Relaxed structures from a DFT study of interstitial N at the 30° Shockley partial in Si (Fd-3m)

They can include metastable forms and reference structures, such as a clean host or a free molecule. Learned potentials proposed many of the starting structures, and made any amorphous part.

The defect in the dipole's cell (NSi576, charge -1), relaxed in r2SCAN:
577
Lattice="20.5541 -18.8822 0.9265 19.5229 18.8822 -0.7957 0 0 15.3992" pbc="T T T"
Si 11.983 6.643 -0.26
Si 11.99 9.022 -0.303
Si 27.566 9.824 -0.277
Si 25.387 6.665 -0.186
Si 25.362 9.015 -0.192
Si 14.229 9.807 -0.195
Si 14.25 12.176 -0.176
Si 16.554 3.529 -0.078
Si 23.236 3.522 -0.07
Si 16.5 5.885 -0.145
Si 23.177 5.876 -0.126
Si 18.726 6.664 -0.12
Si 18.704 9.021 -0.136
Si 20.928 9.804 -0.136
Si 20.935 12.161 -0.108
Si 23.154 12.948 -0.136
Si 16.492 12.953 -0.115
Si 23.189 15.304 -0.07
Si 21.026 2.736 -0.04
Si 16.546 15.313 -0.047
Si 18.789 16.104 -0.022
Si 12.382 -0.413 0.144
Si 18.93 -0.4 0.089
Si 25.566 -0.422 0.105
Si 14.555 0.386 0.074
Si 21.139 0.382 0.07
Si 23.528 -3.552 0.24
Si 19.055 -2.754 0.19
Si 12.423 -2.78 0.267
Si 25.748 -2.771 0.284
Si 28.081 -6.691 0.434
Si 10.287 -6.035 0.43
Si 10.284 -3.727 0.434
Si 8.046 -6.727 0.548
Si 30.34 -3.564 0.541
Si 30.33 -5.919 0.575
Si 5.873 -2.773 0.666
Si 32.578 -2.736 0.841
Si 5.949 -0.393 0.844
Si 3.783 0.406 0.933
Si 39.521 -0.408 1.049
Si 37.321 0.392 1.089
Si 32.76 -0.383 1.247
Si 4.058 2.76 1.16
Si 6.328 3.523 1.246
Si 6.372 5.886 1.325
Si 33.098 3.596 1.409
Si 33.122 5.936 1.461
Si 8.623 6.635 1.531
Si 30.89 2.847 1.61
Si 28.699 6.704 1.579
Si 28.686 9.046 1.614
Si 10.881 9.804 1.612
Si 9.185 -0.625 1.718
Si 10.951 2.69 1.687
Si 13.136 5.873 1.691
Si 26.503 5.883 1.726
Si 15.355 9.026 1.743
Si 24.251 9.799 1.741
Si 13.176 3.511 1.77
Si 26.554 3.526 1.763
Si 19.843 5.878 1.814
Si 15.368 6.664 1.766
Si 22.06 6.661 1.798
Si 22.036 9.014 1.785
Si 17.587 9.807 1.786
Si 24.25 12.148 1.769
Si 17.601 12.167 1.812
Si 19.831 12.951 1.826
Si 17.683 2.741 1.87
Si 24.351 2.733 1.858
Si 19.9 3.522 1.873
Si 19.88 15.309 1.895
Si 22.105 16.106 1.878
Si 15.603 -0.402 2.047
Si 22.243 -0.407 2.016
Si 28.782 -0.407 2.014
Si 11.248 0.364 2.042
Si 17.809 0.388 2.011
Si 24.434 0.377 1.993
Si 17.948 -16.122 2.078
Si 20.176 -15.327 2.068
Si 20.231 -12.969 2.145
Si 20.176 -3.542 2.128
Si 15.728 -2.756 2.134
Si 22.391 -2.76 2.14
Si 15.811 -12.165 2.192
Si 22.461 -12.186 2.168
Si 15.816 -9.815 2.223
Si 22.48 -9.827 2.202
Si 18.031 -9.032 2.191
Si 18.012 -6.679 2.184
Si 24.703 -6.689 2.24
Si 13.57 -5.908 2.24
Si 20.228 -5.897 2.18
Si 13.529 -3.554 2.193
Si 30.848 0.594 2.25
Si 11.384 -9.068 2.336
Si 24.713 -9.05 2.255
Si 26.935 -5.905 2.327
Si 26.898 -3.543 2.251
Si 9.168 -2.885 2.326
Si 29.124 -2.732 2.349
Si 29.198 -9.868 2.422
Si 11.373 -6.73 2.365
Si 31.46 -6.71 2.514
Si 6.938 -5.953 2.49
Si 6.957 -3.616 2.541
Si 33.698 -5.914 2.674
Si 33.742 -3.546 2.739
Si 7.252 0.362 2.696
Si 36.008 -2.779 2.818
Si 2.707 -0.407 2.847
Si 0.515 0.396 2.891
Si 36.271 -0.42 3.019
Si 34.101 0.373 3.082
Si 7.475 2.701 3.154
Si 34.19 2.753 3.28
Si 32.021 6.713 3.405
Si 9.747 3.425 3.543
Si 29.786 3.709 3.501
Si 9.752 5.815 3.49
Si 29.781 6.019 3.518
Si 11.991 6.632 3.596
Si 11.997 9.007 3.56
Si 27.577 9.816 3.563
Si 14.322 2.733 3.738
Si 27.65 2.757 3.7
Si 16.496 5.88 3.708
Si 23.18 5.881 3.722
Si 18.722 6.662 3.732
Si 25.39 6.675 3.655
Si 18.704 9.02 3.714
Si 25.365 9.025 3.654
Si 14.231 9.806 3.66
Si 20.928 9.805 3.714
Si 14.253 12.175 3.683
Si 20.94 12.163 3.741
Si 16.494 12.95 3.744
Si 23.161 12.952 3.71
Si 21.026 2.74 3.809
Si 16.548 3.522 3.777
Si 23.235 3.526 3.776
Si 16.547 15.309 3.815
Si 23.208 15.31 3.775
Si 18.785 16.103 3.837
Si 18.943 -0.399 3.941
Si 21.138 0.386 3.929
Si 27.683 0.388 3.888
Si 21.268 -16.119 3.986
Si 16.872 -15.32 4.028
Si 23.511 -15.326 4.018
Si 19.056 -2.753 4.042
Si 25.512 -0.407 3.951
Si 14.449 0.383 3.959
Si 16.91 -12.963 4.098
Si 23.57 -12.967 4.096
Si 19.13 -12.176 4.079
Si 19.141 -9.82 4.113
Si 21.365 -9.038 4.123
Si 21.348 -6.681 4.114
Si 16.901 -5.895 4.109
Si 23.573 -5.904 4.149
Si 16.849 -3.542 4.061
Si 23.523 -3.547 4.088
Si 12.418 -2.776 4.125
Si 25.743 -2.755 4.135
Si 12.233 -0.43 4.052
Si 25.813 -12.194 4.167
Si 12.504 -9.837 4.232
Si 25.841 -9.827 4.194
Si 14.709 -9.031 4.157
Si 14.691 -6.682 4.154
Si 28.082 -9.049 4.317
Si 28.091 -6.67 4.276
Si 10.243 -5.914 4.286
Si 10.225 -3.553 4.297
Si 30.342 -3.467 4.326
Si 8.042 -6.722 4.395
Si 30.332 -5.856 4.38
Si 5.912 -2.791 4.508
Si 6.123 -0.43 4.633
Si 32.628 -2.739 4.66
Si 3.913 0.39 4.739
Si 30.932 0.616 4.704
Si 39.496 -0.41 4.94
Si 32.986 -0.401 4.994
Si 37.308 0.393 4.992
Si 4.077 2.753 5
Si 6.342 3.516 5.079
Si 33.132 3.614 5.225
Si 6.382 5.883 5.167
Si 30.93 2.875 5.334
Si 33.137 5.951 5.304
Si 8.629 6.64 5.374
Si 10.874 9.835 5.449
Si 28.686 6.743 5.47
Si 28.681 9.074 5.483
Si 10.923 2.676 5.553
Si 13.162 3.494 5.628
Si 26.537 3.556 5.615
Si 13.129 5.86 5.551
Si 26.494 5.908 5.578
Si 15.362 6.656 5.619
Si 22.063 6.661 5.648
Si 15.355 9.02 5.596
Si 22.035 9.015 5.635
Si 17.588 9.802 5.638
Si 24.248 9.803 5.588
Si 24.244 12.15 5.622
Si 28.999 -0.359 5.694
Si 17.69 2.743 5.721
Si 24.343 2.745 5.711
Si 19.906 3.525 5.726
Si 19.846 5.879 5.664
Si 17.607 12.162 5.664
Si 19.837 12.95 5.676
Si 19.889 15.308 5.743
Si 22.117 16.106 5.722
Si 17.952 -16.118 5.936
Si 20.178 -15.32 5.926
Si 15.639 -0.401 5.864
Si 22.242 -0.403 5.878
Si 17.837 0.391 5.853
Si 24.432 0.391 5.863
Si 20.232 -12.962 5.997
Si 15.823 -12.154 6.037
Si 22.462 -12.175 6.021
Si 18.037 -9.026 6.043
Si 18.015 -6.673 6.038
Si 20.232 -5.892 6.033
Si 13.537 -3.555 6.044
Si 20.179 -3.537 5.98
Si 15.736 -2.755 5.979
Si 22.394 -2.756 5.994
Si 11.092 0.345 5.992
Si 15.822 -9.806 6.073
Si 22.486 -9.816 6.052
Si 24.72 -9.036 6.106
Si 24.717 -6.672 6.088
Si 13.576 -5.907 6.083
Si 26.922 -3.512 6.092
Si 11.386 -9.063 6.16
Si 11.379 -6.728 6.165
Si 26.952 -5.881 6.17
Si 29.159 -2.69 6.171
Si 29.2 -9.859 6.268
Si 31.444 -6.664 6.345
Si 6.932 -5.956 6.344
Si 9.141 -2.873 6.303
Si 6.939 -3.62 6.419
Si 33.691 -5.902 6.526
Si 33.73 -3.534 6.602
Si 7.087 0.392 6.649
Si 35.994 -2.769 6.673
Si 2.77 -0.407 6.653
Si 0.577 0.396 6.714
Si 36.182 -0.405 6.903
Si 9.139 -0.621 6.96
Si 33.99 0.419 6.978
Si 7.445 2.721 7.024
Si 34.164 2.784 7.133
Si 32.03 6.728 7.249
Si 29.838 3.603 7.307
Si 9.744 5.825 7.342
Si 29.819 5.949 7.347
Si 9.731 3.437 7.399
Si 11.982 6.647 7.443
Si 11.988 9.028 7.402
Si 27.563 9.836 7.418
Si 27.663 2.787 7.524
Si 25.378 6.688 7.505
Si 25.357 9.032 7.503
Si 14.229 9.809 7.507
Si 14.25 12.177 7.53
Si 27.841 0.438 7.573
Si 14.335 2.731 7.586
Si 16.555 3.529 7.626
Si 23.237 3.525 7.637
Si 16.501 5.885 7.559
Si 23.176 5.88 7.577
Si 18.727 6.665 7.584
Si 18.706 9.022 7.567
Si 20.929 9.805 7.566
Si 20.935 12.162 7.595
Si 23.155 12.948 7.565
Si 16.494 12.952 7.589
Si 23.189 15.304 7.632
Si 21.029 2.738 7.665
Si 16.549 15.312 7.661
Si 18.793 16.104 7.682
Si 21.284 -16.118 7.831
Si 12.38 -0.413 7.847
Si 18.945 -0.395 7.81
Si 25.643 -0.387 7.751
Si 14.552 0.385 7.78
Si 21.161 0.386 7.806
Si 16.863 -15.316 7.88
Si 23.525 -15.326 7.859
Si 16.91 -12.957 7.949
Si 23.578 -12.966 7.94
Si 19.131 -12.172 7.931
Si 16.85 -3.534 7.914
Si 23.544 -3.531 7.935
Si 19.061 -2.749 7.897
Si 25.821 -12.195 8.011
Si 19.147 -9.814 7.963
Si 25.844 -9.825 8.041
Si 14.709 -9.027 8.008
Si 21.371 -9.03 7.974
Si 14.686 -6.678 8.007
Si 21.36 -6.672 7.963
Si 16.898 -5.888 7.962
Si 23.587 -5.89 7.997
Si 12.423 -2.779 7.968
Si 25.77 -2.739 7.98
Si 12.495 -9.81 8.081
Si 28.091 -6.66 8.125
Si 10.287 -6.032 8.128
Si 10.283 -3.725 8.133
Si 28.083 -9.042 8.164
Si 8.044 -6.718 8.245
Si 30.325 -5.834 8.231
Si 30.327 -3.44 8.184
Si 5.873 -2.775 8.367
Si 32.602 -2.713 8.522
Si 5.947 -0.394 8.546
Si 3.781 0.407 8.637
Si 39.543 -0.409 8.762
Si 37.351 0.395 8.811
Si 32.875 -0.364 8.895
Si 4.059 2.761 8.861
Si 6.328 3.527 8.945
Si 6.373 5.891 9.025
Si 33.124 3.625 9.094
Si 33.14 5.961 9.155
Si 8.623 6.644 9.228
Si 30.899 2.949 9.254
Si 28.699 6.745 9.28
Si 28.686 9.076 9.314
Si 10.87 9.846 9.3
Si 9.182 -0.625 9.416
Si 10.95 2.69 9.386
Si 26.55 3.585 9.447
Si 13.136 5.875 9.392
Si 26.503 5.927 9.413
Si 15.354 9.029 9.445
Si 24.253 9.799 9.446
Si 28.866 -0.353 9.512
Si 13.175 3.512 9.47
Si 19.846 5.878 9.516
Si 15.366 6.666 9.467
Si 22.063 6.662 9.502
Si 22.037 9.015 9.487
Si 17.586 9.809 9.488
Si 24.251 12.148 9.472
Si 17.6 12.169 9.517
Si 19.831 12.952 9.529
Si 17.687 2.742 9.573
Si 24.373 2.744 9.56
Si 19.905 3.524 9.577
Si 19.879 15.309 9.6
Si 22.106 16.105 9.581
Si 22.356 -0.39 9.726
Si 11.244 0.364 9.742
Si 17.811 0.39 9.719
Si 24.595 0.394 9.723
Si 30.934 0.676 9.699
Si 17.96 -16.117 9.779
Si 20.185 -15.321 9.769
Si 20.237 -12.963 9.845
Si 20.201 -3.526 9.83
Si 15.73 -2.754 9.835
Si 22.425 -2.746 9.848
Si 15.605 -0.401 9.751
Si 22.467 -12.178 9.868
Si 15.826 -12.147 9.889
Si 15.827 -9.799 9.922
Si 22.488 -9.817 9.902
Si 18.043 -9.019 9.891
Si 18.025 -6.666 9.883
Si 24.718 -6.672 9.939
Si 13.573 -5.902 9.94
Si 20.244 -5.882 9.881
Si 13.53 -3.55 9.894
Si 26.923 -3.513 9.947
Si 11.389 -9.056 10.036
Si 24.721 -9.037 9.955
Si 26.949 -5.881 10.024
Si 9.168 -2.885 10.026
Si 29.138 -2.669 10.039
Si 29.197 -9.855 10.118
Si 11.376 -6.72 10.064
Si 31.436 -6.649 10.2
Si 6.94 -5.955 10.194
Si 6.958 -3.618 10.243
Si 33.688 -5.899 10.37
Si 33.723 -3.532 10.445
Si 7.251 0.363 10.396
Si 35.995 -2.772 10.518
Si 2.709 -0.408 10.556
Si 0.517 0.395 10.607
Si 36.263 -0.415 10.728
Si 34.09 0.375 10.809
Si 7.474 2.703 10.853
Si 34.188 2.761 10.974
Si 32.037 6.733 11.101
Si 9.746 3.429 11.242
Si 29.807 3.764 11.182
Si 9.75 5.82 11.186
Si 29.795 6.061 11.208
Si 11.988 9.025 11.247
Si 11.986 6.644 11.288
Si 27.581 9.813 11.275
Si 14.321 2.733 11.436
Si 27.663 2.837 11.357
Si 16.495 5.881 11.407
Si 23.187 5.879 11.423
Si 18.722 6.663 11.432
Si 25.398 6.671 11.365
Si 18.704 9.021 11.414
Si 25.369 9.022 11.359
Si 14.225 9.814 11.358
Si 20.929 9.805 11.415
Si 14.241 12.185 11.382
Si 20.941 12.163 11.442
Si 23.163 12.95 11.413
Si 16.485 12.956 11.444
Si 27.938 0.503 11.454
Si 21.04 2.739 11.509
Si 16.547 3.523 11.475
Si 23.249 3.525 11.481
Si 16.532 15.316 11.518
Si 23.21 15.308 11.477
Si 18.775 16.104 11.537
Si 18.974 -0.396 11.63
Si 21.182 0.386 11.617
Si 21.267 -16.119 11.689
Si 16.872 -15.316 11.723
Si 23.51 -15.325 11.719
Si 19.067 -2.749 11.739
Si 25.746 -0.379 11.711
Si 14.443 0.383 11.657
Si 16.913 -12.958 11.798
Si 23.57 -12.967 11.796
Si 19.133 -12.172 11.779
Si 19.147 -9.813 11.813
Si 21.372 -9.029 11.823
Si 21.364 -6.668 11.814
Si 16.908 -5.888 11.808
Si 16.857 -3.537 11.759
Si 23.567 -3.523 11.795
Si 12.416 -2.776 11.825
Si 12.229 -0.43 11.751
Si 25.813 -12.192 11.866
Si 12.514 -9.822 11.931
Si 25.84 -9.825 11.894
Si 14.718 -9.02 11.857
Si 14.697 -6.673 11.853
Si 23.594 -5.887 11.852
Si 25.805 -2.743 11.86
Si 28.08 -9.043 12.015
Si 28.086 -6.663 11.98
Si 10.244 -5.914 11.988
Si 10.225 -3.553 11.998
Si 8.044 -6.724 12.101
Si 30.311 -5.815 12.086
Si 30.302 -3.417 12.074
Si 30.875 0.701 12.097
Si 5.914 -2.793 12.21
Si 6.126 -0.431 12.334
Si 32.592 -2.733 12.365
Si 3.917 0.389 12.441
N 29.279 0.092 12.49
Si 39.474 -0.409 12.649
Si 32.842 -0.392 12.67
Si 37.276 0.391 12.709
Si 4.077 2.752 12.7
Si 6.341 3.515 12.778
Si 33.136 3.624 12.917
Si 6.381 5.883 12.865
Si 30.944 2.869 12.995
Si 33.14 5.958 13.004
Si 8.627 6.64 13.073
Si 10.871 9.837 13.144
Si 13.126 5.864 13.243
Si 28.701 6.718 13.186
Si 28.687 9.055 13.193
Si 10.923 2.677 13.25
Si 13.16 3.497 13.323
Si 26.561 3.53 13.328
Si 26.507 5.885 13.286
Si 15.36 6.658 13.315
Si 22.065 6.66 13.347
Si 15.351 9.022 13.291
Si 22.037 9.013 13.334
Si 17.585 9.804 13.335
Si 24.252 9.796 13.294
Si 24.247 12.144 13.325
Si 17.691 2.742 13.416
Si 24.361 2.738 13.414
Si 19.908 3.524 13.421
Si 19.848 5.879 13.362
Si 17.603 12.164 13.36
Si 19.834 12.95 13.374
Si 19.886 15.308 13.44
Si 22.115 16.105 13.42
Si 17.838 0.39 13.533
Si 17.937 -16.121 13.638
Si 20.167 -15.325 13.626
Si 15.639 -0.402 13.553
Si 22.285 -0.402 13.562
Si 24.493 0.384 13.553
Si 20.225 -12.968 13.698
Si 22.455 -12.183 13.72
Si 15.824 -12.15 13.737
Si 18.04 -9.023 13.743
Si 18.019 -6.671 13.736
Si 20.236 -5.89 13.731
Si 13.536 -3.557 13.742
Si 20.188 -3.535 13.677
Si 15.735 -2.756 13.675
Si 22.406 -2.756 13.691
Si 11.091 0.346 13.691
Si 15.825 -9.803 13.772
Si 22.479 -9.826 13.752
Si 24.71 -9.049 13.807
Si 24.711 -6.69 13.793
Si 13.576 -5.909 13.783
Si 26.941 -3.546 13.819
Si 11.387 -9.068 13.863
Si 11.379 -6.731 13.866
Si 26.939 -5.905 13.882
Si 29.197 -9.86 13.965
Si 31.433 -6.664 14.044
Si 6.934 -5.959 14.048
Si 9.142 -2.874 14.004
Si 29.176 -2.765 14.027
Si 6.941 -3.622 14.121
Si 33.677 -5.896 14.228
Si 29.501 -0.456 14.163
Si 33.707 -3.526 14.305
Si 7.09 0.392 14.348
Si 35.97 -2.763 14.374
Si 2.767 -0.407 14.351
Si 0.571 0.394 14.412
Si 36.083 -0.393 14.601
Si 9.141 -0.622 14.661
Si 33.849 0.415 14.686
Si 7.446 2.721 14.723
Si 34.13 2.773 14.836
Si 29.846 3.489 15.021
Si 9.744 5.824 15.04
Si 32.016 6.702 14.953
Si 9.732 3.437 15.098
Si 29.822 5.863 15.057
Si 27.658 2.699 15.245
Si 14.334 2.733 15.281
Si 27.756 0.34 15.44
Si 21.278 -16.121 15.53
Si 16.838 -15.329 15.582
Si 23.519 -15.33 15.558
Si 23.573 -12.972 15.639
Si 19.12 -12.182 15.631
Si 16.845 -3.539 15.61
Si 16.896 -12.969 15.65
Si 25.815 -12.205 15.711
Si 19.139 -9.824 15.664
Si 25.837 -9.839 15.741
Si 14.702 -9.039 15.708
Si 21.362 -9.042 15.674
Si 14.681 -6.688 15.706
Si 21.349 -6.685 15.663
Si 16.893 -5.894 15.659
Si 23.573 -5.908 15.698
Si 12.487 -9.831 15.783
Si 28.075 -9.064 15.868
